Relaxed structures from a DFT study of an O vacancy holding one H in amorphous In-Zn oxide (In:Zn = 1:2)

They can include metastable forms and reference structures, such as a clean host or a free molecule. Learned potentials proposed many of the starting structures, and made any amorphous part.

A periodic cell (HIn24O83Zn48, net moment 1 μB), relaxed in HSE06:
156
Lattice="12.5277 0 0 0 12.5277 0 0 0 12.5277" pbc="T T T"
O 11.523 3.687 0.023
Zn 10.614 7.697 0.029
Zn 0.165 5.416 0.128
In 5.234 1.122 0.2
O 2.239 6.936 0.288
O 10.612 11.776 0.347
Zn 4.2 7.68 0.412
Zn 10.032 2.345 0.487
O 5.491 3.299 0.478
O 9.237 6.475 0.518
O 6.874 8.324 0.618
O 1.212 12.255 0.72
O 7.206 1.092 0.949
O 11.448 9.114 0.951
In 2.84 2.899 1.124
O 8.849 3.792 1.051
Zn 5.186 5.195 1.32
O 7.702 10.894 1.355
Zn 12.076 0.212 1.465
In 0.947 9.644 1.702
O 3.044 10.436 1.801
In 7.078 3.123 1.889
O 3.96 1.178 1.972
O 11.05 1.723 2.009
Zn 12.286 3.358 1.97
Zn 10.382 10.555 1.961
O 0.216 5.366 2.093
O 3.526 4.602 2.164
Zn 8.825 5.545 2.198
Zn 7.78 9.015 2.181
Zn 2.486 12.354 2.175
O 1.302 2.224 2.315
O 4.192 7.424 2.349
O 6.806 5.394 2.397
In 2.197 6.304 2.422
In 7.641 0.044 2.706
O 12.222 11.027 2.691
O 1.692 8.332 3.119
O 9.444 9.288 3.133
Zn 3.575 9.093 3.173
O 8.281 2.053 3.335
Zn 5.764 6.829 3.39
O 9.549 12.145 3.369
O 5.879 12.171 3.643
O 5.803 2.963 3.736
O 9.946 5.858 3.725
O 6.57 8.62 3.689
Zn 10.333 7.815 3.943
In 4.592 1.249 3.989
In 10.3 1.609 3.972
Zn 4.189 4.246 3.977
O 1.958 12.456 4.113
O 12.009 3.241 4.222
In 12.164 5.438 4.173
In 1.155 1.922 4.414
O 1.782 5.642 4.389
Zn 5.921 10.443 4.411
Zn 9.335 10.696 4.597
O 3.182 2.739 4.725
In 12.482 11.299 4.675
O 4.752 5.869 4.851
O 11.955 7.465 4.884
In 7.544 2.99 5.046
Zn 1.157 8.288 5.022
O 4.206 9.735 5.05
O 11.765 0.633 5.186
Zn 7.598 8.587 5.326
O 7.599 10.617 5.527
O 9.578 2.669 5.707
O 7.567 4.973 5.659
O 9.29 7.86 5.684
O 1.275 10.127 5.658
In 2.922 11.327 5.7
O 4.115 0.465 5.914
O 10.787 10.576 5.859
In 9.409 5.789 5.986
Zn 2.815 5.986 6.014
Zn 11.553 3.165 6.243
O 11.343 5.138 6.183
In 5.961 6.026 6.522
O 6.961 1.785 6.59
O 1.093 2.116 6.589
O 1.586 7.384 6.712
In 3.06 2.591 6.818
O 6.511 8.035 6.803
Zn 4.667 8.755 6.793
Zn 10.183 9.042 6.94
Zn 12.268 6.83 6.976
Zn 11.128 12.244 6.966
Zn 5.503 0.626 7.212
O 4.156 6.917 7.43
O 2.839 4.566 7.466
In 7.923 11.308 7.465
Zn 9.222 1.971 7.554
O 9.439 0.071 7.776
O 11.189 2.395 8.035
Zn 6.446 3.109 7.964
O 4.675 2.26 8.053
O 8.969 6.388 8.126
O 0.194 11.841 8.119
O 11.42 8.337 8.195
O 6.158 4.978 8.28
Zn 2.452 7.976 8.312
O 8.746 9.603 8.263
Zn 7.708 7.907 8.406
O 6.154 11.787 8.357
O 3.9 9.536 8.451
In 0.523 1.423 8.601
O 12.252 5.761 8.645
Zn 4.236 5.349 8.722
In 2.37 11.136 8.803
O 8.165 2.951 8.909
Zn 1.507 5.067 8.858
Zn 12.129 10.044 8.866
O 2.54 0.781 9.042
Zn 11.442 4 9.098
Zn 8.25 4.918 9.222
O 1.359 9.309 9.409
O 0.839 3.353 9.527
In 10.71 6.85 9.584
O 2.467 6.567 9.879
Zn 4.924 8.756 9.869
In 3.912 2.127 9.987
O 6.655 8.063 10.025
O 10.115 4.878 10.192
Zn 9.158 9.911 10.174
Zn 6.181 12.098 10.228
O 4.144 4.167 10.292
O 10.961 10.771 10.307
Zn 7.898 1.989 10.513
O 5.996 1.513 10.648
O 0.071 1.054 10.774
H 2.586 11.448 10.814
Zn 10.903 0.145 10.918
O 9.47 8.078 10.851
O 7.741 11.062 11.019
O 7.542 5.113 11.069
In 1.349 7.92 11.121
Zn 5.784 4.44 11.321
Zn 0.387 2.966 11.367
Zn 1.749 0.316 11.509
O 9.359 1.262 11.485
Zn 3.054 5.415 11.534
O 12.081 6.869 11.455
In 7.636 7.122 11.649
O 4.413 9.146 11.716
O 3.236 1.625 11.895
O 5.055 11.712 11.924
Zn 9.52 4.772 12.004
Zn 11.826 10.331 11.975
O 4.902 6.046 12.156
O 1.226 9.717 12.162
O 1.739 4.128 12.295
Zn 3.177 10.576 12.298
In 6.333 10.14 12.378
Zn 8.623 12.152 12.486

A periodic cell (HIn24O83Zn48, charge -1), relaxed in r2SCAN:
156
Lattice="12.5277 0 0 0 12.5277 0 0 0 12.5277" pbc="T T T"
O 11.504 3.707 0.032
Zn 0.184 5.443 0.117
Zn 10.634 7.706 0.063
In 5.223 1.112 0.19
O 2.245 6.946 0.275
O 10.623 11.777 0.331
Zn 4.204 7.694 0.449
Zn 10.011 2.318 0.471
O 5.46 3.297 0.476
O 9.276 6.465 0.554
O 6.857 8.296 0.656
O 1.262 12.254 0.732
O 7.21 1.081 0.926
O 11.479 9.133 0.948
In 2.84 2.894 1.103
O 8.862 3.78 1.079
Zn 5.176 5.198 1.332
O 7.704 10.875 1.335
Zn 12.116 0.227 1.441
In 0.971 9.659 1.699
O 3.072 10.426 1.816
In 7.062 3.117 1.889
O 3.951 1.174 1.962
O 11.042 1.701 1.969
Zn 12.262 3.365 1.967
Zn 10.395 10.584 1.962
O 0.215 5.382 2.078
O 3.524 4.594 2.174
Zn 8.83 5.532 2.223
Zn 7.798 9.002 2.183
Zn 2.505 12.327 2.225
O 1.284 2.221 2.288
O 6.819 5.39 2.379
In 2.201 6.299 2.422
O 4.192 7.433 2.369
In 7.622 0.021 2.699
O 12.237 11.064 2.669
O 1.69 8.309 3.106
O 9.463 9.284 3.116
Zn 3.568 9.097 3.228
O 8.273 2.026 3.325
O 9.551 12.122 3.338
Zn 5.78 6.825 3.379
O 5.846 12.148 3.625
O 5.789 2.951 3.743
O 9.94 5.858 3.743
O 6.582 8.611 3.69
In 10.301 1.618 3.948
In 4.545 1.235 4.005
Zn 4.149 4.23 4.011
Zn 10.335 7.822 3.953
O 11.968 3.247 4.14
In 12.153 5.426 4.169
O 2.008 12.475 4.162
In 1.146 1.944 4.401
O 1.783 5.617 4.402
Zn 5.893 10.429 4.415
Zn 9.322 10.69 4.587
In 12.499 11.303 4.672
O 3.152 2.744 4.768
O 4.78 5.855 4.801
O 11.95 7.452 4.893
In 7.543 2.97 5.042
Zn 1.173 8.242 5.011
O 4.204 9.714 5.08
O 11.744 0.631 5.166
Zn 7.591 8.575 5.334
O 7.585 10.611 5.512
O 1.276 10.072 5.561
O 9.601 2.691 5.695
O 7.575 4.954 5.664
O 9.29 7.86 5.692
O 10.765 10.572 5.848
O 4.146 0.519 5.947
In 2.92 11.312 5.873
In 9.422 5.774 6.01
Zn 2.783 5.91 6.043
O 11.366 5.12 6.195
Zn 11.587 3.153 6.263
O 0.956 2.228 6.548
In 5.961 6.004 6.501
O 7.069 1.762 6.636
O 1.578 7.355 6.72
O 6.514 8.022 6.82
Zn 4.655 8.709 6.796
In 3.008 2.446 6.909
Zn 10.177 9.055 6.947
Zn 11.082 12.252 6.943
Zn 12.253 6.842 6.979
Zn 5.546 0.665 7.227
O 4.138 6.827 7.356
Zn 9.189 1.968 7.537
O 2.819 4.489 7.501
In 7.896 11.299 7.465
O 9.413 0.067 7.796
O 4.784 2.324 8.048
Zn 6.51 3.16 7.966
O 11.113 2.421 8.076
O 8.991 6.398 8.14
O 0.104 11.897 8.101
O 11.431 8.374 8.194
O 6.204 5.028 8.321
Zn 2.447 7.968 8.305
O 8.731 9.589 8.274
Zn 7.702 7.887 8.417
O 6.111 11.768 8.357
O 3.956 9.361 8.505
In 0.449 1.455 8.602
Zn 4.236 5.318 8.698
O 12.247 5.79 8.651
In 2.461 11.132 8.652
O 2.542 1.076 8.778
Zn 12.155 10.095 8.839
O 8.196 2.98 8.939
Zn 1.494 5.062 8.857
Zn 11.398 4.035 9.106
Zn 8.259 4.945 9.258
O 1.362 9.321 9.387
O 0.756 3.393 9.551
In 10.728 6.898 9.607
O 2.479 6.561 9.866
Zn 4.943 8.623 9.912
In 3.923 2.17 9.956
O 6.701 8.027 10.07
O 10.114 4.928 10.226
Zn 9.154 9.915 10.178
Zn 6.161 12.085 10.22
O 4.157 4.203 10.31
O 10.958 10.772 10.297
Zn 7.887 1.989 10.514
O 5.998 1.495 10.654
H 2.581 11.559 10.66
O 0.087 1.05 10.8
Zn 10.909 0.14 10.903
O 9.483 8.104 10.9
O 7.728 11.064 11.011
O 7.564 5.072 11.118
In 1.372 7.956 11.096
Zn 5.793 4.45 11.327
Zn 0.369 2.973 11.382
Zn 1.755 0.282 11.506
O 9.36 1.253 11.467
Zn 3.057 5.44 11.53
O 12.097 6.898 11.464
In 7.662 7.088 11.703
O 4.402 9.129 11.726
O 3.226 1.615 11.855
O 5.013 11.691 11.918
Zn 9.58 4.751 12.043
Zn 11.834 10.328 11.952
O 1.264 9.77 12.143
O 4.918 6.066 12.169
O 1.737 4.142 12.284
Zn 3.189 10.601 12.281
In 6.324 10.112 12.365
Zn 8.627 12.145 12.478

A periodic cell (HIn24O83Zn48, charge -1), relaxed in HSE06:
156
Lattice="12.5277 0 0 0 12.5277 0 0 0 12.5277" pbc="T T T"
O 11.502 3.719 0.043
Zn 10.656 7.704 0.05
Zn 0.212 5.447 0.133
In 5.222 1.114 0.19
O 2.216 6.938 0.291
O 10.631 11.772 0.34
Zn 10.017 2.324 0.483
O 5.475 3.297 0.473
Zn 4.17 7.678 0.46
O 9.291 6.473 0.551
O 6.901 8.316 0.636
O 1.287 12.274 0.712
O 7.193 1.086 0.934
O 11.495 9.128 0.952
In 2.841 2.884 1.107
O 8.849 3.779 1.059
Zn 5.166 5.179 1.338
O 7.695 10.894 1.34
Zn 12.129 0.218 1.431
In 0.971 9.637 1.712
In 7.064 3.114 1.879
O 3.048 10.426 1.853
O 3.957 1.178 1.969
O 11.057 1.696 1.969
Zn 12.272 3.365 1.976
Zn 10.413 10.582 1.973
O 0.223 5.384 2.094
O 3.514 4.579 2.181
Zn 8.826 5.526 2.208
Zn 7.792 9.028 2.193
Zn 2.492 12.339 2.237
O 1.3 2.227 2.299
O 6.813 5.383 2.373
In 2.201 6.286 2.443
O 4.178 7.429 2.381
In 7.619 0.037 2.695
O 12.259 11.061 2.667
O 1.68 8.29 3.107
O 9.467 9.292 3.118
O 8.281 2.039 3.308
Zn 3.549 9.088 3.254
O 9.535 12.133 3.337
Zn 5.779 6.829 3.372
O 5.863 12.159 3.629
O 5.803 2.933 3.733
O 9.938 5.86 3.732
O 6.576 8.621 3.689
In 10.303 1.612 3.933
In 4.556 1.234 4.01
Zn 4.171 4.212 4.009
Zn 10.324 7.815 3.953
O 11.98 3.25 4.133
In 12.148 5.425 4.173
O 1.991 12.498 4.177
In 1.166 1.967 4.406
O 1.772 5.612 4.409
Zn 5.888 10.448 4.436
Zn 9.323 10.701 4.587
In 12.502 11.333 4.665
O 3.175 2.735 4.798
O 4.805 5.837 4.792
O 11.941 7.443 4.897
In 7.557 2.973 5.023
Zn 1.149 8.257 5.016
O 4.202 9.725 5.102
O 11.727 0.634 5.155
Zn 7.583 8.582 5.336
O 1.284 10.096 5.512
O 7.588 10.609 5.523
O 9.598 2.667 5.669
O 7.589 4.944 5.665
O 9.282 7.859 5.69
O 10.775 10.576 5.833
O 4.16 0.484 5.925
In 2.908 11.32 5.892
In 9.418 5.783 6.001
Zn 2.76 5.903 6.056
Zn 11.576 3.141 6.242
O 11.344 5.114 6.179
O 0.955 2.23 6.533
In 5.966 5.994 6.485
O 7.06 1.782 6.609
O 1.574 7.367 6.72
O 6.51 8.001 6.811
Zn 4.65 8.685 6.805
In 2.992 2.45 6.933
Zn 10.175 9.063 6.938
Zn 11.06 12.261 6.932
Zn 12.246 6.851 6.969
Zn 5.545 0.678 7.215
O 4.136 6.8 7.334
Zn 9.181 1.965 7.521
O 2.793 4.484 7.514
In 7.881 11.289 7.469
O 9.379 0.063 7.771
O 4.786 2.33 8.04
Zn 6.517 3.158 7.951
O 11.107 2.415 8.056
O 8.993 6.394 8.13
O 0.058 11.925 8.105
O 11.421 8.389 8.196
O 6.204 5.023 8.291
Zn 2.442 7.932 8.324
O 8.723 9.593 8.269
Zn 7.704 7.882 8.406
O 6.114 11.782 8.354
O 3.967 9.304 8.536
In 0.442 1.462 8.596
O 12.229 5.798 8.629
Zn 4.242 5.282 8.667
In 2.506 11.053 8.661
O 2.531 1.175 8.773
Zn 12.165 10.113 8.845
O 8.193 2.976 8.939
Zn 1.469 5.057 8.871
Zn 11.373 4.039 9.08
Zn 8.257 4.947 9.26
O 1.36 9.307 9.403
O 0.703 3.404 9.553
In 10.728 6.899 9.589
O 2.451 6.557 9.887
In 3.943 2.18 9.954
Zn 4.956 8.596 9.957
O 6.719 8.016 10.071
O 10.109 4.941 10.217
Zn 9.164 9.913 10.17
Zn 6.161 12.078 10.226
O 4.17 4.203 10.3
O 10.966 10.77 10.315
Zn 7.894 1.98 10.51
H 2.601 11.57 10.606
O 6.001 1.483 10.657
O 0.085 1.056 10.796
Zn 10.914 0.141 10.901
O 9.507 8.103 10.888
O 7.723 11.052 11.017
O 7.558 5.11 11.114
In 1.363 7.954 11.111
Zn 5.792 4.478 11.337
Zn 0.354 2.978 11.383
Zn 1.766 0.309 11.484
O 9.36 1.245 11.478
Zn 3.048 5.426 11.525
O 12.107 6.891 11.458
In 7.703 7.111 11.694
O 4.421 9.128 11.762
O 3.25 1.625 11.851
O 5.014 11.687 11.941
Zn 9.598 4.768 12.043
Zn 11.85 10.338 11.97
O 4.877 6.054 12.186
O 1.282 9.762 12.161
O 1.744 4.123 12.289
Zn 3.2 10.589 12.335
In 6.331 10.122 12.381
Zn 8.634 12.134 12.478

A periodic cell (HIn24O83Zn48, charge +1), relaxed in r2SCAN:
156
Lattice="12.5277 0 0 0 12.5277 0 0 0 12.5277" pbc="T T T"
Zn 0.109 5.404 0.033
Zn 10.652 7.732 0.017
In 5.206 1.114 0.165
O 2.259 6.931 0.294
O 10.601 11.796 0.256
Zn 9.998 2.318 0.378
O 5.504 3.294 0.473
O 9.321 6.458 0.504
Zn 4.267 7.617 0.518
O 6.894 8.257 0.634
O 1.192 12.264 0.641
O 11.542 9.178 0.825
O 7.211 1.073 0.903
O 8.876 3.794 1.047
In 2.813 2.906 1.133
Zn 5.214 5.174 1.298
O 7.724 10.853 1.291
Zn 12.047 0.241 1.401
In 0.95 9.701 1.662
O 11.007 1.753 1.925
In 7.098 3.099 1.873
Zn 12.241 3.343 1.856
O 3 10.467 1.886
Zn 10.38 10.589 1.876
O 3.943 1.182 1.98
O 0.111 5.317 1.997
O 3.523 4.615 2.129
Zn 7.839 8.974 2.139
Zn 8.822 5.547 2.179
Zn 2.431 12.416 2.154
O 1.242 2.205 2.276
O 6.806 5.404 2.407
In 2.114 6.264 2.356
O 4.17 7.346 2.413
O 12.198 11.091 2.626
In 7.635 0.003 2.657
O 1.618 8.275 3.041
O 9.514 9.276 3.055
Zn 3.52 9.024 3.156
O 8.254 2.026 3.348
O 9.562 12.123 3.311
Zn 5.791 6.837 3.382
O 5.885 12.169 3.639
O 5.787 2.994 3.71
O 9.92 5.866 3.722
O 6.652 8.57 3.663
In 10.271 1.621 3.927
Zn 4.239 4.274 3.918
In 4.591 1.255 3.994
Zn 10.343 7.834 3.955
In 12.06 5.38 4.106
O 1.879 12.48 4.071
O 11.934 3.207 4.209
O 1.667 5.496 4.273
Zn 5.926 10.394 4.299
In 1.137 1.944 4.398
Zn 9.301 10.662 4.533
In 12.43 11.344 4.641
O 3.158 2.815 4.67
O 4.231 9.656 4.849
O 11.943 7.399 4.913
O 4.634 5.913 4.951
Zn 1.107 8.297 4.955
In 7.501 2.955 5.074
O 11.706 0.68 5.187
Zn 7.582 8.567 5.353
O 1.219 10.104 5.521
O 7.577 10.585 5.486
In 2.939 11.232 5.54
O 7.558 4.986 5.567
O 9.295 7.879 5.688
O 9.526 2.645 5.76
Zn 2.717 5.871 5.802
O 10.73 10.572 5.817
O 3.989 0.489 5.866
In 9.399 5.794 5.978
Zn 11.537 3.097 6.229
O 11.321 5.082 6.203
In 6.001 5.968 6.492
O 6.69 1.857 6.587
O 1.112 2.16 6.607
O 1.672 7.301 6.605
In 3.075 2.752 6.752
O 6.409 8 6.79
Zn 4.677 8.921 6.837
Zn 12.316 6.726 6.927
Zn 10.251 9.035 6.941
Zn 10.999 12.262 6.906
Zn 5.345 0.537 7.19
O 3.575 10.385 7.321
O 3.01 4.772 7.417
In 7.897 11.295 7.43
Zn 9.179 2.01 7.605
O 9.364 0.117 7.797
O 0.085 11.867 7.904
O 11.231 2.398 8.081
Zn 6.238 3.056 8.069
O 8.925 6.4 8.091
O 11.568 8.31 8.144
O 4.455 2.123 8.151
O 8.777 9.588 8.221
O 6.068 4.992 8.272
Zn 2.292 7.843 8.3
O 6.131 11.777 8.315
O 4.247 7.584 8.36
Zn 7.69 7.933 8.408
In 0.557 1.269 8.561
O 12.319 5.617 8.643
Zn 12.298 10.12 8.726
O 8.058 2.98 8.886
Zn 1.563 4.911 8.868
Zn 4.243 5.596 8.863
Zn 11.231 4.037 8.954
Zn 8.199 4.944 9.196
In 2.931 10.869 9.169
O 1.513 9.293 9.372
O 1.53 3.029 9.469
O 2.409 0.278 9.629
In 10.788 6.897 9.569
H 4.5 10.27 9.824
O 2.335 6.45 9.921
In 3.561 2.257 10.015
Zn 4.905 8.434 9.975
O 10.084 4.955 10.137
O 6.779 8.153 10.101
Zn 9.192 9.931 10.135
O 11.036 10.778 10.191
Zn 6.093 12.072 10.192
O 4.184 4.231 10.291
Zn 7.792 1.96 10.485
O 5.934 1.464 10.638
O 12.468 1.143 10.693
Zn 10.818 0.149 10.793
O 9.543 8.116 10.842
O 7.729 11.08 10.951
O 7.565 5.08 11.064
Zn 0.419 2.992 11.214
In 1.404 7.947 11.16
Zn 5.812 4.399 11.319
O 9.306 1.268 11.396
O 12.108 6.908 11.409
Zn 1.642 0.384 11.474
Zn 3.059 5.408 11.563
In 7.721 7.093 11.658
O 4.439 9.023 11.803
Zn 11.889 10.408 11.872
O 3.19 1.648 11.956
Zn 9.573 4.743 11.979
O 4.964 11.643 11.986
O 4.926 6.039 12.133
O 1.401 9.845 12.069
O 1.693 4.131 12.247
In 6.378 10.056 12.276
O 11.489 3.682 12.367
Zn 8.59 12.166 12.432
Zn 3.333 10.519 12.476

A periodic cell (HIn24O83Zn48, charge +1), relaxed in HSE06:
156
Lattice="12.5277 0 0 0 12.5277 0 0 0 12.5277" pbc="T T T"
Zn 10.662 7.728 0.009
Zn 0.126 5.404 0.051
In 5.211 1.121 0.155
O 2.231 6.923 0.306
O 10.608 11.792 0.27
Zn 10.006 2.326 0.392
O 5.521 3.294 0.465
O 9.325 6.462 0.5
Zn 4.227 7.604 0.507
O 6.936 8.281 0.61
O 1.205 12.281 0.628
O 11.544 9.167 0.842
O 7.199 1.079 0.913
O 8.862 3.793 1.031
In 2.812 2.895 1.135
Zn 5.204 5.156 1.301
O 7.726 10.869 1.298
Zn 12.055 0.231 1.402
In 0.947 9.677 1.676
O 11.021 1.751 1.933
In 7.099 3.093 1.864
Zn 12.254 3.341 1.874
O 2.978 10.458 1.902
Zn 10.394 10.584 1.891
O 3.945 1.184 1.975
O 0.12 5.316 2.015
O 3.514 4.599 2.134
Zn 7.839 8.995 2.146
Zn 8.82 5.538 2.168
Zn 2.425 12.415 2.158
O 1.259 2.213 2.292
O 6.798 5.399 2.405
In 2.116 6.252 2.369
O 4.16 7.344 2.408
O 12.216 11.083 2.629
In 7.641 0.017 2.65
O 1.613 8.258 3.045
O 9.518 9.28 3.064
Zn 3.509 9.016 3.167
O 8.265 2.038 3.334
O 9.551 12.133 3.318
Zn 5.789 6.847 3.361
O 5.908 12.18 3.63
O 5.797 2.976 3.7
O 9.931 5.863 3.711
O 6.651 8.575 3.659
In 10.274 1.61 3.918
Zn 4.247 4.256 3.917
In 4.6 1.248 3.98
Zn 10.337 7.823 3.955
In 12.065 5.378 4.115
O 1.877 12.491 4.079
O 11.955 3.206 4.214
O 1.664 5.504 4.281
Zn 5.928 10.411 4.304
In 1.153 1.946 4.406
Zn 9.307 10.669 4.537
In 12.44 11.36 4.634
O 3.174 2.803 4.695
O 4.237 9.664 4.848
O 11.937 7.388 4.923
O 4.641 5.895 4.954
Zn 1.091 8.3 4.962
In 7.509 2.946 5.057
O 11.705 0.679 5.176
Zn 7.572 8.574 5.354
O 1.229 10.118 5.483
O 7.582 10.582 5.493
In 2.947 11.226 5.538
O 7.586 4.967 5.552
O 9.52 2.611 5.739
O 9.284 7.875 5.684
O 4.027 0.446 5.827
Zn 2.721 5.888 5.803
O 10.747 10.569 5.806
In 9.404 5.803 5.967
Zn 11.51 3.085 6.207
O 11.305 5.075 6.199
In 6.034 5.948 6.455
O 6.688 1.886 6.578
O 1.138 2.131 6.612
O 1.676 7.313 6.614
In 3.066 2.775 6.762
O 6.396 7.972 6.776
Zn 4.665 8.908 6.846
Zn 12.314 6.732 6.923
Zn 10.247 9.035 6.933
Zn 10.995 12.258 6.897
Zn 5.354 0.557 7.173
O 3.546 10.369 7.323
O 2.989 4.778 7.418
In 7.89 11.283 7.431
Zn 9.162 1.998 7.591
O 9.345 0.107 7.765
O 0.059 11.881 7.929
O 4.435 2.125 8.145
O 11.231 2.403 8.065
Zn 6.233 3.057 8.073
O 8.921 6.383 8.07
O 6.05 4.991 8.229
O 11.555 8.314 8.152
O 8.769 9.587 8.213
Zn 2.284 7.86 8.315
O 6.136 11.786 8.3
O 4.236 7.603 8.39
Zn 7.693 7.919 8.39
In 0.551 1.276 8.558
O 12.311 5.627 8.631
Zn 4.245 5.599 8.836
Zn 12.292 10.127 8.754
O 8.056 2.975 8.889
Zn 11.214 4.055 8.913
Zn 1.554 4.923 8.873
Zn 8.205 4.94 9.2
In 2.925 10.883 9.16
O 1.513 9.31 9.396
O 1.518 3.035 9.469
O 2.4 0.285 9.616
In 10.798 6.895 9.569
O 2.315 6.46 9.936
H 4.469 10.361 9.895
In 3.539 2.276 10.004
Zn 4.923 8.409 10.006
O 10.088 4.964 10.127
O 6.794 8.135 10.086
Zn 9.189 9.922 10.129
O 11.032 10.774 10.218
Zn 6.081 12.053 10.186
O 4.187 4.233 10.27
Zn 7.803 1.942 10.482
O 5.949 1.439 10.641
O 12.467 1.154 10.686
Zn 10.829 0.149 10.807
O 9.558 8.107 10.83
O 7.718 11.065 10.959
O 7.555 5.115 11.054
Zn 0.411 2.995 11.223
In 1.396 7.946 11.172
Zn 5.806 4.42 11.321
O 9.311 1.26 11.412
O 12.114 6.904 11.409
Zn 1.648 0.409 11.463
Zn 3.046 5.397 11.553
In 7.747 7.114 11.647
O 4.455 9.026 11.815
O 3.206 1.668 11.944
Zn 11.893 10.409 11.899
Zn 9.578 4.758 11.975
O 4.967 11.642 12.033
O 4.89 6.024 12.145
O 1.396 9.822 12.096
O 1.697 4.117 12.255
In 6.377 10.075 12.304
O 11.487 3.693 12.374
Zn 8.593 12.156 12.429
Zn 3.337 10.508 12.502

A periodic cell (HIn24O83Zn48, charge +1), relaxed in r2SCAN:
156
Lattice="12.5277 0 0 0 12.5277 0 0 0 12.5277" pbc="T T T"
Zn 10.642 7.682 0.018
Zn 0.122 5.381 0.092
In 5.264 1.199 0.189
O 2.229 6.92 0.307
O 10.623 11.778 0.282
Zn 9.975 2.272 0.466
O 5.527 3.356 0.459
O 9.33 6.393 0.499
Zn 4.164 7.695 0.488
O 6.893 8.209 0.633
O 1.288 12.22 0.565
O 7.22 1.104 0.899
O 11.364 9.122 0.962
O 8.869 3.779 1.062
In 2.808 2.851 1.155
Zn 5.195 5.241 1.234
O 7.678 10.842 1.204
Zn 12.148 0.206 1.359
In 0.831 9.531 1.716
O 2.932 10.345 1.772
O 11.044 1.668 1.936
In 7.084 3.133 1.902
Zn 12.242 3.314 1.932
Zn 10.342 10.614 1.95
O 3.956 1.129 1.963
O 0.132 5.314 2.038
O 3.551 4.592 2.118
Zn 7.768 9.017 2.139
Zn 2.462 12.29 2.147
Zn 8.825 5.528 2.185
O 1.24 2.132 2.283
O 6.781 5.406 2.389
In 2.138 6.23 2.377
O 4.162 7.367 2.384
O 12.226 11.066 2.632
In 7.598 12.505 2.62
O 1.64 8.235 3.105
O 9.422 9.282 3.107
Zn 3.52 9.051 3.177
O 8.242 1.993 3.324
O 9.521 12.096 3.292
Zn 5.764 6.831 3.371
O 5.859 12.137 3.616
O 5.775 2.945 3.731
O 9.905 5.872 3.727
O 6.587 8.578 3.677
In 10.267 1.589 3.909
Zn 4.241 4.238 3.921
In 4.543 1.191 4.003
Zn 10.302 7.836 3.956
In 12.063 5.393 4.123
O 1.949 12.416 4.094
O 11.941 3.204 4.172
O 1.678 5.469 4.292
Zn 5.864 10.389 4.334
In 1.12 1.88 4.402
Zn 9.26 10.673 4.557
O 3.162 2.759 4.666
In 12.45 11.315 4.65
O 4.635 5.896 4.939
O 11.928 7.438 4.909
O 4.177 9.671 4.95
Zn 1.111 8.315 4.974
O 11.735 0.661 5.146
In 7.511 2.929 5.054
Zn 7.563 8.56 5.341
O 7.528 10.578 5.49
O 7.548 4.95 5.628
O 9.533 2.633 5.699
O 9.265 7.864 5.7
O 1.185 10.101 5.655
In 2.906 11.208 5.748
Zn 2.718 5.89 5.811
O 10.711 10.592 5.807
O 4.021 0.418 5.918
In 9.39 5.786 5.994
Zn 11.514 3.126 6.204
O 11.318 5.101 6.174
In 5.984 5.989 6.496
O 6.822 1.809 6.618
O 1.1 2.168 6.586
O 1.701 7.345 6.594
In 3.05 2.747 6.751
O 6.426 8.014 6.832
Zn 12.297 6.834 6.907
Zn 10.217 9.054 6.927
Zn 11.008 12.277 6.911
Zn 4.764 8.985 6.976
Zn 5.409 0.581 7.196
O 2.951 4.758 7.407
In 7.887 11.296 7.408
Zn 9.194 2.005 7.569
O 3.452 10.249 7.608
O 9.349 0.104 7.782
O 0.066 11.913 7.937
O 11.165 2.397 8.01
Zn 6.322 3.134 7.994
O 4.552 2.215 8.052
O 8.906 6.431 8.134
Zn 2.37 8.293 8.072
O 11.519 8.39 8.15
O 8.731 9.579 8.21
O 6.002 5.028 8.277
O 6.101 11.741 8.325
O 4.22 7.567 8.389
Zn 7.652 7.948 8.487
In 0.508 1.35 8.561
O 12.283 5.784 8.572
Zn 12.299 10.16 8.739
Zn 1.523 5.072 8.826
Zn 4.152 5.545 8.842
O 8.094 3.009 8.855
Zn 11.482 4.01 9.007
Zn 8.331 4.918 9.212
O 2.423 0.62 9.425
O 0.918 3.325 9.442
O 1.455 9.292 9.431
In 10.751 6.884 9.537
In 2.905 10.983 9.51
In 3.847 2.147 9.994
O 2.425 6.372 9.999
O 10.165 4.879 10.134
Zn 9.278 9.908 10.075
Zn 6.468 12.251 10.109
Zn 4.818 7.989 10.15
O 6.735 8.214 10.225
O 11.04 10.781 10.215
O 4.144 4.166 10.301
Zn 7.914 2.125 10.521
O 6.017 1.576 10.608
O 12.494 1.119 10.742
Zn 10.857 0.137 10.842
O 9.526 8.086 10.836
O 7.861 11.076 10.889
O 7.573 5.035 11.035
In 1.338 7.825 11.058
Zn 0.33 2.997 11.278
Zn 5.797 4.429 11.264
Zn 1.714 0.44 11.401
O 9.32 1.262 11.438
O 12.062 6.818 11.428
H 4.457 11.534 11.382
Zn 3.019 5.327 11.596
In 7.75 7.016 11.691
O 4.39 9.111 11.713
O 5.317 11.728 11.824
O 3.293 1.624 11.935
Zn 11.755 10.301 11.931
Zn 9.688 4.698 11.997
O 4.905 6.128 12.043
In 6.478 9.895 12.045
O 1.102 9.612 12.135
O 1.685 4.064 12.314
Zn 2.895 10.406 12.307
Zn 8.633 12.12 12.437
O 11.465 3.672 12.488
